Relaxed point defects in MgAgGaTe3 (I-42d)

Each is one defect in a periodic cell, named by the atoms that it adds and removes. Nearby atoms may have rearranged, and its site needn't be the most stable one. Unless it was free, the lattice is the bulk crystal's, which may come from another functional.

Ag in place of one Te atom (Ag17Ga16Mg16Te47, charge -3), loosely relaxed in r2SCAN+rVV10:
96
Lattice="-12.7381 0 0 -6.369 -12.7381 0 3.1845 3.1845 18.4404" pbc="T T T"
Mg -12.816 -12.69 0.021
Mg -9.496 -9.588 0.044
Mg -12.816 -6.313 0.049
Mg -9.413 -3.33 0.038
Mg -3.173 -3.302 0.029
Mg -0.009 -0.009 0.023
Mg -16.608 -9.368 0.469
Mg -6.065 -7.207 0.544
Ag -3.369 -6.579 0.502
Te -14.528 -11.117 1.529
Te -7.836 -5.119 1.546
Te -10.949 -1.505 1.541
Te -4.752 -1.512 1.545
Te -11.066 -7.861 1.597
Te -7.927 -11.194 1.716
Te -14.319 -4.772 1.713
Ag -5.841 -9.212 2.507
Ga -4.268 -7.057 2.958
Ag -6.396 -3.235 3.03
Ag -12.788 -9.54 3.062
Ga -9.473 -6.412 3.134
Ag -12.62 -3.058 3.082
Ga -3.186 -0.022 3.075
Ga -9.524 0.055 3.128
Te -14.607 -7.908 4.393
Te -17.501 -11.078 4.509
Te -7.914 -8.064 4.505
Te -11.099 -11.162 4.567
Te -11.049 -4.82 4.578
Te -4.679 -4.72 4.591
Te -8.012 -1.577 4.576
Te -1.653 -1.551 4.623
Ga -15.88 -9.531 5.951
Ga -9.545 -9.537 5.97
Ag -12.905 -6.417 6.016
Ga -9.548 -3.19 6.011
Ga -3.275 -3.12 6.036
Ag -6.37 -6.327 6.073
Ag 0.006 0.088 6.133
Ag -6.368 0.004 6.181
Te -11.11 -8.026 7.514
Te -14.434 -11.032 7.592
Te -8.058 -11.005 7.622
Te -4.69 -8.061 7.559
Te -8.044 -4.669 7.604
Te -1.68 -4.634 7.567
Te -11.076 -1.676 7.561
Te -4.686 -1.598 7.71
Mg -3.177 -6.355 9.15
Mg -12.739 -9.521 9.165
Mg -6.337 -9.533 9.19
Mg -9.593 -6.37 9.172
Mg -12.739 -3.18 9.183
Mg -6.374 -3.158 9.206
Mg -9.557 -0.004 9.194
Mg -3.17 0.075 9.292
Te -14.221 -7.851 10.813
Te -7.856 -7.859 10.791
Te -11.246 -4.837 10.828
Te -4.859 -4.841 10.801
Te -7.892 -1.519 10.845
Te -1.464 -1.508 10.842
Te 1.488 1.498 10.83
Te -4.913 1.577 10.859
Ag -15.906 -9.554 12.233
Ag -9.516 -9.53 12.282
Ag -9.578 -3.182 12.329
Ag -3.14 -3.223 12.29
Ga -12.737 -6.347 12.415
Ga -6.368 -6.339 12.367
Ga -6.379 -0.001 12.399
Ga 0.023 -0.016 12.436
Te -11.11 -7.866 13.845
Te -4.765 -7.885 13.795
Te -4.739 -1.506 13.811
Te -7.973 1.531 13.845
Te -7.924 -4.822 13.86
Te -1.549 -4.819 13.915
Te -11.175 -1.567 13.939
Te -1.567 1.533 13.85
Ga -3.192 -6.387 15.326
Ga -9.537 -0.004 15.339
Ag -12.713 -9.538 15.382
Ag -6.334 -9.53 15.397
Ga -9.557 -6.3 15.386
Ag -6.284 -3.177 15.4
Ga -3.112 -0.045 15.374
Ag -12.728 -3.173 15.679
Te -14.422 -7.911 16.827
Te -8.029 -1.557 16.837
Te -4.692 1.506 16.834
Te -8.036 -7.903 16.862
Te -4.629 -4.844 16.881
Te 1.667 1.5 16.851
Te -11.149 -5.001 17.05
Te -1.875 -1.684 17.057

Ag in place of one Te atom (Ag17Ga16Mg16Te47, charge -2, atomic moments summing to 0.5 μB), loosely relaxed in r2SCAN+rVV10:
96
Lattice="-12.7381 0 0 -6.369 -12.7381 0 3.1845 3.1845 18.4404" pbc="T T T"
Mg -12.804 -12.671 0.018
Mg -9.512 -9.565 0.025
Mg -9.424 -3.321 0.015
Mg -3.167 -3.274 0.03
Mg -0.016 -0.001 0.011
Mg -12.832 -6.31 0.057
Mg -16.521 -9.355 0.38
Mg -6.074 -7.098 0.507
Ag -3.396 -6.652 0.504
Te -14.549 -11.128 1.534
Te -10.976 -1.517 1.522
Te -11.072 -7.848 1.595
Te -7.852 -5.083 1.555
Te -4.7 -1.449 1.554
Te -7.894 -11.133 1.7
Te -14.419 -4.845 1.742
Ag -5.856 -9.114 2.657
Ag -12.783 -9.549 3.025
Ag -6.371 -3.187 2.99
Ag -12.655 -3.086 3.038
Ga -4.168 -7.108 3.094
Ga -9.49 -6.393 3.134
Ga -9.547 0.033 3.12
Ga -3.151 0.037 3.099
Te -14.559 -7.938 4.447
Te -17.501 -11.067 4.494
Te -7.94 -8.024 4.532
Te -11.101 -11.148 4.564
Te -11.066 -4.805 4.565
Te -4.737 -4.76 4.569
Te -8.016 -1.577 4.562
Te -1.651 -1.566 4.589
Ga -15.878 -9.558 5.983
Ga -9.549 -9.542 5.982
Ag -12.858 -6.404 6.042
Ga -9.557 -3.182 6.005
Ga -3.245 -3.18 5.986
Ag -6.39 -6.332 6.133
Ag -0.008 0.077 6.107
Ag -6.36 -0.007 6.17
Te -11.103 -8.036 7.522
Te -11.082 -1.66 7.546
Te -14.423 -11.056 7.601
Te -8.06 -11.021 7.606
Te -4.694 -8.076 7.566
Te -8.068 -4.659 7.611
Te -1.678 -4.654 7.559
Te -4.68 -1.658 7.638
Mg -12.739 -9.529 9.177
Mg -6.353 -9.545 9.201
Mg -9.593 -6.378 9.19
Mg -3.185 -6.363 9.163
Mg -12.739 -3.174 9.172
Mg -6.373 -3.162 9.204
Mg -9.56 -0.014 9.212
Mg -3.178 0.027 9.246
Te -14.22 -7.853 10.818
Te -7.859 -7.869 10.81
Te -11.25 -4.832 10.825
Te -4.864 -4.843 10.808
Te -1.474 -1.517 10.834
Te -4.897 1.547 10.834
Te 1.486 1.497 10.839
Te -7.879 -1.521 10.854
Ag -15.903 -9.554 12.241
Ag -9.533 -9.55 12.277
Ag -9.577 -3.184 12.326
Ag -3.144 -3.224 12.29
Ga -12.739 -6.341 12.412
Ga -6.365 -6.347 12.377
Ga -6.368 0.004 12.399
Ga 0.019 -0.028 12.428
Te -11.12 -7.874 13.839
Te -4.761 -7.887 13.812
Te -4.747 -1.52 13.824
Te -1.571 1.521 13.85
Te -7.917 -4.815 13.861
Te -1.546 -4.81 13.918
Te -11.176 -1.571 13.94
Te -7.964 1.535 13.853
Ga -3.189 -6.373 15.32
Ga -9.543 -6.318 15.346
Ga -9.54 -0.004 15.331
Ag -12.708 -9.536 15.404
Ag -6.339 -9.541 15.396
Ag -6.297 -3.174 15.429
Ga -3.129 -0.041 15.351
Ag -12.728 -3.175 15.691
Te -14.425 -7.895 16.838
Te -4.673 1.508 16.841
Te -8.033 -7.897 16.852
Te -4.613 -4.831 16.895
Te -8.051 -1.554 16.85
Te 1.67 1.503 16.852
Te -11.112 -5.003 17.019
Te -1.857 -1.639 17.045

Ag in place of one Mg atom (Ag17Ga16Mg15Te48, charge -1), relaxed in r2SCAN+rVV10:
96
Lattice="-12.7381 0 0 -6.369 -12.7381 0 3.1845 3.1845 18.4404" pbc="T T T"
Mg -9.551 -9.575 -0.001
Mg -12.752 -6.35 0.019
Mg -6.361 -0.015 0.023
Te -8.038 -11.26 1.612
Te -14.419 -11.236 1.6
Te -11.057 -7.862 1.598
Te -4.699 -7.84 1.608
Te -14.414 -4.868 1.6
Te -8.036 -4.874 1.613
Te -11.071 -1.487 1.61
Te -4.703 -1.497 1.603
Ag -12.733 -9.553 3.029
Ag -6.362 -9.554 3.019
Ag -12.741 -3.21 3.023
Ag -6.355 -3.17 3.034
Ga -3.143 -6.349 3.136
Ga -3.224 -0.021 3.135
Ga -9.546 -6.373 3.158
Ga -9.553 0.002 3.157
Te -17.464 -11.151 4.608
Te -11.089 -11.142 4.611
Te -14.381 -7.967 4.611
Te -8.005 -7.96 4.608
Te -11.087 -4.787 4.608
Te -4.714 -4.789 4.599
Te -8.017 -1.586 4.611
Te -1.648 -1.587 4.592
Ga -15.916 -9.56 6.04
Ga -9.552 -9.553 6.04
Ga -9.553 -3.187 6.041
Ga -3.181 -3.188 6.024
Ag -12.738 -6.375 6.191
Ag -6.359 -6.367 6.191
Ag -6.365 0.002 6.189
Ag -0.009 -0.009 6.185
Te -14.417 -11.049 7.616
Te -8.043 -11.039 7.611
Te -11.057 -8.067 7.615
Te -4.691 -8.076 7.611
Te -14.415 -4.672 7.607
Te -8.042 -4.672 7.612
Te -11.069 -1.706 7.612
Te -4.686 -1.701 7.604
Mg -12.737 -9.557 9.214
Mg -6.372 -9.552 9.221
Mg -9.554 -6.365 9.226
Mg -3.186 -6.37 9.214
Mg -12.745 -3.187 9.222
Mg -6.366 -3.178 9.212
Mg -9.566 -0.004 9.224
Mg -3.185 -0.002 9.218
Te -14.225 -7.881 10.821
Te -7.858 -7.878 10.833
Te -11.256 -4.858 10.833
Te -4.884 -4.858 10.82
Te -7.857 -1.508 10.821
Te -1.488 -1.509 10.829
Te -4.883 1.51 10.824
Te 1.479 1.512 10.83
Ag -15.923 -9.553 12.251
Ag -9.552 -9.563 12.259
Ag -9.555 -3.18 12.255
Ag -3.19 -3.185 12.251
Ga -12.747 -6.371 12.395
Ga -6.372 -6.359 12.394
Ga -6.377 0.006 12.394
Ga -0.008 0.005 12.406
Te -11.149 -7.909 13.83
Te -4.781 -7.903 13.824
Te -7.96 -4.824 13.839
Te -1.592 -4.83 13.829
Te -11.139 -1.525 13.833
Te -4.79 -1.54 13.821
Te -1.598 1.537 13.844
Te -7.954 1.55 13.83
Ga -9.554 -6.373 15.278
Ga -3.184 -6.372 15.27
Ga -9.576 0.048 15.296
Ga -3.169 -0.044 15.289
Ag -12.728 -9.556 15.425
Ag -6.341 -9.561 15.419
Ag -12.744 -3.171 15.404
Ag -6.367 -3.176 15.427
Te -14.432 -7.875 16.833
Te -8.07 -7.895 16.827
Te -11.039 -4.85 16.825
Te -4.675 -4.869 16.834
Te -8.076 -1.502 16.829
Te -1.692 -1.523 16.821
Te -4.661 1.502 16.832
Te 1.68 1.506 16.843
Mg -12.748 -6.345 18.438
Mg -3.178 -3.165 18.417
Mg -6.371 0.003 18.436
Ag -0.025 -0.012 18.437
Mg 3.168 3.167 18.415

Ag in place of one Ga atom (Ag17Ga15Mg16Te48, charge -2), relaxed in r2SCAN+rVV10:
96
Lattice="-12.7381 0 0 -6.369 -12.7381 0 3.1845 3.1845 18.4404" pbc="T T T"
Mg -15.931 -9.577 -0.002
Mg -9.543 -9.531 0.001
Mg -9.559 -3.181 0.067
Te -14.418 -11.26 1.62
Te -8.027 -11.25 1.594
Te -4.704 -7.857 1.589
Te -11.06 -7.845 1.612
Te -14.417 -4.871 1.583
Te -8.017 -4.897 1.62
Te -11.099 -1.47 1.627
Te -4.68 -1.481 1.586
Ag -12.727 -9.56 3.014
Ag -6.36 -9.556 3.03
Ag -12.753 -3.196 3.039
Ag -6.356 -3.165 3.013
Ga -3.18 -6.37 3.136
Ga -9.543 -6.37 3.174
Ga -9.572 0.005 3.179
Ga -3.172 -0.002 3.154
Te -17.466 -11.141 4.628
Te -11.071 -11.141 4.589
Te -14.381 -7.962 4.573
Te -8.014 -7.969 4.609
Te -11.084 -4.779 4.606
Te -4.713 -4.774 4.574
Te -8.033 -1.605 4.592
Te -1.644 -1.587 4.617
Ga -15.914 -9.534 6.047
Ga -3.185 -3.199 6.047
Ga -9.538 -9.568 6.071
Ga -9.567 -3.178 6.074
Ag -6.366 -0.004 6.126
Ag -12.724 -6.399 6.161
Ag -6.381 -6.339 6.156
Ag -0.001 -0.002 6.222
Te -14.358 -11.014 7.552
Te -8.049 -11.044 7.635
Te -11.058 -8.067 7.613
Te -4.695 -8.026 7.566
Te -14.413 -4.715 7.568
Te -8.051 -4.682 7.616
Te -11.057 -1.702 7.631
Te -4.747 -1.729 7.558
Mg -6.291 -9.572 9.22
Mg -12.745 -9.537 9.241
Mg -3.19 -6.369 9.232
Mg -12.819 -3.166 9.219
Mg -6.369 -3.201 9.243
Mg -3.206 -0.075 9.212
Mg -9.539 0.077 9.206
Mg -9.559 -6.373 9.258
Te -1.563 -1.549 10.745
Te 1.564 1.553 10.746
Te -7.871 -7.931 10.816
Te -14.193 -7.824 10.84
Te -4.912 -4.904 10.846
Te -11.235 -4.804 10.816
Te -7.852 -1.496 10.8
Te -4.891 1.504 10.802
Ag -15.889 -9.561 12.188
Ag -3.214 -3.169 12.195
Ag -9.617 -9.548 12.284
Ag -9.492 -3.186 12.285
Ga -6.378 -6.451 12.398
Ga -12.728 -6.281 12.398
Ga -6.374 0.006 12.387
Ag -0.006 0.007 12.422
Te -4.758 -7.967 13.838
Te -11.18 -7.865 13.834
Te -7.926 -4.866 13.835
Te -1.607 -4.768 13.841
Te -4.778 -1.514 13.833
Te -7.965 1.525 13.833
Te -11.066 -1.618 13.875
Te -1.676 1.627 13.88
Ga -3.183 -6.369 15.224
Ga -9.532 -0.109 15.241
Ga -3.209 0.115 15.245
Ga -9.553 -6.367 15.269
Ag -12.74 -9.563 15.399
Ag -6.404 -9.568 15.447
Ag -12.699 -3.164 15.446
Ag -6.357 -3.172 15.404
Te -14.442 -7.876 16.818
Te -4.661 -4.864 16.822
Te -1.728 -1.474 16.798
Te 1.726 1.477 16.797
Te -8.068 -7.849 16.865
Te -11.04 -4.885 16.868
Te -8.009 -1.513 16.889
Te -4.732 1.516 16.896
Mg -9.561 -9.551 18.424
Mg -9.547 -3.179 18.421
Mg -3.167 -3.165 18.395
Mg -0.002 0.005 18.376
Mg 3.168 3.167 18.392

Ag in place of one Ga atom (Ag17Ga15Mg16Te48, charge -1, atomic moments summing to 0.7 μB), relaxed in r2SCAN+rVV10:
96
Lattice="-12.7381 0 0 -6.369 -12.7381 0 3.1845 3.1845 18.4404" pbc="T T T"
Mg -9.553 -3.18 0.066
Te -14.416 -11.252 1.615
Te -8.028 -11.254 1.595
Te -11.058 -7.857 1.605
Te -4.699 -7.856 1.589
Te -14.414 -4.877 1.586
Te -8.017 -4.897 1.62
Te -11.093 -1.473 1.624
Te -4.681 -1.481 1.592
Ag -12.729 -9.558 3.021
Ag -6.36 -9.555 3.026
Ag -12.751 -3.196 3.036
Ag -6.358 -3.168 3.016
Ga -3.18 -6.37 3.144
Ga -9.541 -6.377 3.171
Ga -9.571 0.008 3.176
Ga -3.172 0 3.162
Te -17.47 -11.142 4.622
Te -11.075 -11.141 4.595
Te -14.38 -7.959 4.584
Te -8.008 -7.97 4.608
Te -11.086 -4.784 4.601
Te -4.715 -4.776 4.583
Te -8.031 -1.602 4.592
Te -1.639 -1.587 4.616
Ga -15.917 -9.542 6.044
Ga -3.182 -3.195 6.043
Ga -9.538 -9.565 6.064
Ga -9.566 -3.181 6.062
Ag -6.366 -0.006 6.133
Ag -12.727 -6.391 6.168
Ag -6.377 -6.346 6.162
Ag -0.001 0 6.218
Te -14.366 -11.02 7.558
Te -8.048 -11.043 7.631
Te -11.057 -8.065 7.609
Te -4.697 -8.04 7.574
Te -14.401 -4.69 7.584
Te -8.052 -4.682 7.611
Te -11.056 -1.698 7.627
Te -4.74 -1.727 7.566
Mg -6.305 -9.576 9.223
Mg -12.749 -9.533 9.226
Mg -9.559 -6.371 9.248
Mg -3.187 -6.367 9.212
Mg -6.373 -3.199 9.233
Mg -12.799 -3.143 9.235
Mg -3.221 -0.047 9.198
Mg -9.53 0.059 9.199
Te -7.869 -7.923 10.821
Te -14.205 -7.832 10.831
Te -4.904 -4.896 10.835
Te -11.24 -4.807 10.824
Te -7.853 -1.5 10.812
Te -1.582 -1.518 10.776
Te -4.899 1.513 10.805
Te 1.566 1.538 10.762
Ag -15.892 -9.553 12.196
Ag -3.221 -3.179 12.205
Ag -9.622 -9.545 12.279
Ag -9.497 -3.188 12.283
Ga -6.373 -6.435 12.391
Ga -12.737 -6.295 12.39
Ga -6.374 0.009 12.388
Ag 0.005 0.002 12.438
Te -4.759 -7.955 13.834
Te -11.183 -7.87 13.829
Te -7.922 -4.858 13.833
Te -1.609 -4.781 13.839
Te -4.78 -1.518 13.83
Te -7.967 1.531 13.829
Te -11.055 -1.607 13.885
Te -1.698 1.604 13.866
Ga -3.183 -6.369 15.245
Ga -9.552 -6.365 15.254
Ga -9.514 -0.087 15.262
Ga -3.224 0.083 15.269
Ag -12.743 -9.56 15.399
Ag -6.397 -9.58 15.42
Ag -12.708 -3.168 15.434
Ag -6.356 -3.171 15.408
Te -14.438 -7.879 16.819
Te -8.071 -7.874 16.83
Te -11.029 -4.875 16.845
Te -4.665 -4.862 16.823
Te -1.718 -1.48 16.798
Te 1.715 1.479 16.793
Te -8.007 -1.513 16.885
Te -4.729 1.524 16.884
Mg -9.56 -9.553 18.434
Mg -12.741 -6.382 18.435
Mg -6.358 -6.364 18.434
Mg -9.541 -3.181 18.429
Mg -3.168 -3.169 18.404
Mg -0.001 0.004 18.396
Mg 3.171 3.166 18.4

Mg in place of one Te atom (Ag16Ga16Mg17Te47, charge +2), relaxed in r2SCAN+rVV10:
96
Lattice="-12.7381 0 0 -6.369 -12.7381 0 3.1845 3.1845 18.4404" pbc="T T T"
Mg -9.637 -9.556 0.011
Mg -12.759 -6.342 0.026
Mg -3.123 -3.188 0.036
Mg -6.241 -0.048 0.048
Te -8.088 -11.302 1.526
Te -14.53 -11.206 1.491
Te -11.119 -7.876 1.633
Te -14.532 -4.998 1.624
Te -8.038 -4.89 1.646
Te -11.125 -1.573 1.616
Te -4.68 -1.532 1.662
Mg -16.165 -9.175 2.704
Ga -3.613 -6.54 2.896
Ag -12.864 -3.286 3.011
Ag -12.864 -9.541 3.064
Ag -6.392 -3.191 3.092
Ga -9.552 -0.131 3.104
Ga -9.594 -6.391 3.169
Ga -3.196 0.005 3.186
Ag -6.671 -9.809 3.293
Te -17.334 -11.068 4.555
Te -11.103 -11.113 4.578
Te -4.726 -4.785 4.592
Te -11.086 -4.746 4.579
Te -7.985 -1.551 4.631
Te -1.636 -1.58 4.585
Te -14.4 -7.872 4.665
Te -8.001 -7.883 4.657
Ga -9.562 -9.538 6.043
Ga -9.558 -3.163 6.044
Ga -3.185 -3.188 6.018
Ga -15.807 -9.472 6.192
Ag -6.339 -6.287 6.245
Ag -6.317 0.041 6.209
Ag -0.034 0.042 6.151
Ag -12.628 -6.301 6.25
Te -8.041 -11.018 7.585
Te -11.055 -8.076 7.631
Te -4.721 -8.055 7.643
Te -14.405 -4.66 7.584
Te -8.07 -4.63 7.631
Te -4.677 -1.693 7.6
Te -11.085 -1.637 7.556
Te -14.394 -11.074 7.669
Mg -9.575 -6.342 9.23
Mg -3.182 -6.333 9.208
Mg -12.75 -3.144 9.194
Mg -6.38 -3.134 9.218
Mg -3.196 0.029 9.215
Mg -12.743 -9.531 9.254
Mg -6.417 -9.528 9.251
Mg -9.604 0.008 9.259
Te -14.248 -7.853 10.839
Te -11.276 -4.828 10.833
Te -4.872 -4.817 10.803
Te -7.851 -1.455 10.84
Te -1.495 -1.478 10.825
Te 1.462 1.551 10.846
Te -7.901 -7.852 10.864
Te -4.866 1.556 10.854
Ag -9.593 -3.121 12.214
Ag -3.222 -3.116 12.238
Ag -15.952 -9.511 12.261
Ag -9.59 -9.509 12.318
Ga -6.341 -6.341 12.34
Ga -12.798 -6.309 12.384
Ga -0.018 0.028 12.39
Ga -6.366 0.058 12.4
Te -7.88 -4.707 13.741
Te -4.823 -7.897 13.841
Te -1.637 -4.771 13.82
Te -11.163 -1.508 13.834
Te -7.982 1.589 13.841
Te -1.59 1.586 13.846
Te -11.186 -7.823 13.904
Te -4.788 -1.487 13.861
Ga -9.51 -6.141 15.141
Ga -3.184 -6.369 15.206
Ga -9.579 0.033 15.266
Ga -3.191 0.065 15.257
Ag -12.765 -3.156 15.387
Ag -12.9 -9.516 15.532
Ag -6.425 -9.493 15.458
Ag -6.347 -3.138 15.461
Te -8.197 -7.801 16.788
Te -4.716 -4.926 16.823
Te -11.059 -4.815 16.807
Te -8.1 -1.49 16.835
Te -1.689 -1.454 16.837
Te 1.667 1.542 16.819
Te -4.69 1.594 16.867
Te -14.495 -7.693 16.984
Mg -11.716 -7.489 17.06
Mg -3.411 -3.028 18.216
Mg -6.372 -0.016 18.435
Mg -9.519 3.144 18.404

Mg in place of one Te atom (Ag16Ga16Mg17Te47, charge +4), relaxed in r2SCAN+rVV10:
96
Lattice="-12.7381 0 0 -6.369 -12.7381 0 3.1845 3.1845 18.4404" pbc="T T T"
Mg -9.613 -9.664 -0.001
Mg -6.302 -0.072 0.016
Te -14.431 -11.207 1.45
Te -14.333 -4.893 1.533
Te -8.032 -11.281 1.638
Te -11.023 -7.88 1.6
Te -7.987 -4.826 1.571
Te -11.102 -1.483 1.571
Te -4.654 -1.514 1.644
Ag -12.61 -9.711 2.865
Ga -9.553 -6.294 3.043
Ag -6.337 -3.164 3.03
Ag -12.746 -3.148 3.025
Ga -9.462 -0.056 2.981
Ga -3.167 -0.024 3.192
Ag -6.609 -9.841 3.462
Ga -15.03 -5.724 3.845
Te -14.673 -8.302 4.336
Te -11.084 -4.781 4.548
Te -17.319 -11.186 4.622
Te -11.089 -11.171 4.604
Te -8.002 -7.84 4.622
Te -4.612 -4.765 4.612
Te -8.014 -1.591 4.567
Te -1.653 -1.614 4.642
Mg -4.861 -7.935 4.715
Ag -13.092 -6.41 5.698
Ga -9.591 -3.142 6.028
Ga -9.632 -9.531 6.055
Ag -6.371 -0.04 6.144
Ga -3.184 -3.075 6.222
Ag -0.044 0.077 6.151
Ag -6.393 -6.212 6.276
Ga -15.823 -9.783 6.353
Te -11.265 -7.927 7.358
Te -14.359 -4.716 7.534
Te -8.093 -10.984 7.578
Te -4.684 -8.107 7.646
Te -8.091 -4.584 7.635
Te -11.109 -1.655 7.55
Te -4.729 -1.633 7.688
Te -14.279 -11.184 7.793
Mg -9.67 -6.367 9.112
Mg -12.632 -9.471 9.242
Mg -12.711 -3.184 9.208
Mg -6.476 -9.563 9.29
Mg -3.115 -6.335 9.257
Mg -6.382 -3.156 9.281
Mg -9.606 -0.094 9.305
Mg -3.168 0.047 9.279
Te -14.212 -7.896 10.83
Te -7.963 -7.817 10.768
Te -11.252 -4.866 10.815
Te -4.871 -4.871 10.779
Te -1.475 -1.515 10.797
Te 1.472 1.522 10.796
Te -7.847 -1.501 10.884
Te -4.862 1.552 10.857
Ag -15.912 -9.588 12.222
Ag -9.578 -3.194 12.236
Ag -3.215 -3.158 12.196
Ag -9.58 -9.487 12.28
Ga -6.392 -6.366 12.316
Ga -12.754 -6.35 12.382
Ga -6.374 0.047 12.409
Ga -0.001 0.008 12.362
Te -4.834 -7.958 13.722
Te -1.618 -4.799 13.774
Te -7.876 -4.749 13.767
Te -11.142 -1.526 13.791
Te -4.756 -1.511 13.81
Te -1.554 1.604 13.772
Te -11.162 -7.855 13.894
Te -7.949 1.587 13.852
Ga -3.21 -6.412 15.069
Ga -9.462 -6.25 15.173
Ga -9.552 0.003 15.227
Ga -3.142 0.07 15.162
Ag -12.729 -3.192 15.325
Ag -6.349 -9.54 15.418
Ag -12.795 -9.512 15.522
Ag -6.258 -3.176 15.461
Te -1.688 -1.498 16.737
Te -8.122 -7.898 16.779
Te -14.62 -7.846 16.82
Te -4.738 -5.077 16.766
Te -11.023 -4.832 16.759
Te -8.051 -1.517 16.79
Te 1.651 1.448 16.812
Te -4.649 1.521 16.805
Mg -11.999 -7.34 17.265
Mg -3.803 -2.81 17.763
Mg -9.466 -3.254 18.378
Mg -6.403 0.043 18.388
Mg -0.054 -0.015 18.427
Mg 3.12 3.125 18.392

Mg in place of one Te atom (Ag16Ga16Mg17Te47, charge -2), loosely relaxed in r2SCAN+rVV10:
96
Lattice="-12.7381 0 0 -6.369 -12.7381 0 3.1845 3.1845 18.4404" pbc="T T T"
Mg -12.745 -12.699 0.031
Mg -12.725 -6.402 0.037
Mg -12.651 -0.132 0.013
Mg -15.854 -9.629 0.059
Mg -6.268 -6.486 0.108
Te -8.102 -11.362 1.476
Te -10.934 -1.569 1.525
Te -11.03 -7.872 1.631
Te -14.45 -4.917 1.587
Te -8.018 -4.95 1.578
Te -4.704 -1.509 1.598
Te -14.427 -11.325 1.655
Te -4.67 -8.034 1.76
Ag -12.718 -3.154 2.883
Ag -12.792 -9.554 2.994
Ag -6.692 -9.56 2.962
Ag -6.313 -3.29 2.999
Ga -3.105 -6.446 3.241
Ga -9.582 -6.315 3.224
Ga -3.212 -0.007 3.176
Ga -9.749 0.098 3.458
Te -7.901 -1.643 4.544
Te -11.102 -11.144 4.614
Mg -5.276 -11.14 4.609
Te -4.724 -4.876 4.615
Te -11.115 -4.666 4.614
Te -1.651 -1.638 4.554
Te -14.271 -7.916 4.673
Te -8.021 -7.905 4.66
Ga -16.115 -9.66 5.768
Ga -9.567 -9.543 6.043
Ga -3.194 -3.228 6.012
Ga -9.473 -3.109 5.98
Ag -12.684 -6.278 6.222
Ag -6.41 -0.019 6.227
Ag -6.334 -6.392 6.327
Ag -0.308 -0.021 6.273
Te -11.027 -1.531 7.477
Te -14.41 -10.976 7.557
Te -11.066 -8.052 7.622
Te -14.372 -4.606 7.645
Te -8.075 -4.64 7.628
Te -4.657 -1.69 7.599
Te -8.088 -10.942 7.733
Te -4.569 -7.994 7.693
Mg -12.63 -3.075 9.123
Mg -12.749 -9.587 9.19
Mg -6.281 -9.43 9.209
Mg -9.538 -6.373 9.221
Mg -6.362 -3.154 9.187
Mg -3.19 -0.006 9.246
Mg -9.468 0.08 9.163
Mg -3.162 -6.288 9.271
Te -14.204 -7.874 10.828
Te -11.25 -4.833 10.79
Te -7.862 -1.502 10.822
Te -1.447 -1.517 10.809
Te 1.5 1.521 10.799
Te -7.861 -7.88 10.862
Te -4.894 -4.792 10.861
Te -4.875 1.52 10.852
Ag -15.901 -9.568 12.238
Ag -9.544 -3.197 12.24
Ag -9.553 -9.555 12.296
Ag -3.14 -3.162 12.264
Ga -12.73 -6.353 12.367
Ga -6.369 -6.347 12.388
Ga -6.369 0.002 12.391
Ga 0.023 0.013 12.361
Te -11.162 -7.892 13.829
Te -4.754 -7.895 13.806
Te -7.963 -4.828 13.841
Te -1.573 -4.831 13.84
Te -11.147 -1.547 13.806
Te -4.766 -1.543 13.833
Te -7.958 1.527 13.847
Te -1.574 1.515 13.835
Ga -9.564 -6.369 15.283
Ga -3.158 -6.389 15.277
Ga -9.558 -0.025 15.267
Ga -3.177 -0.014 15.287
Ag -12.735 -9.555 15.427
Ag -6.353 -9.536 15.375
Ag -12.727 -3.165 15.422
Ag -6.327 -3.221 15.408
Te -8.055 -7.88 16.813
Te -11.056 -4.862 16.849
Te -4.619 -4.861 16.844
Te -8.08 -1.576 16.795
Te -4.644 1.512 16.827
Te 1.69 1.504 16.801
Te -14.431 -7.893 16.857
Te -1.709 -1.544 16.866
Mg -6.371 -6.353 18.417
Mg -6.341 -0.08 18.38
Mg 0.007 0 18.434
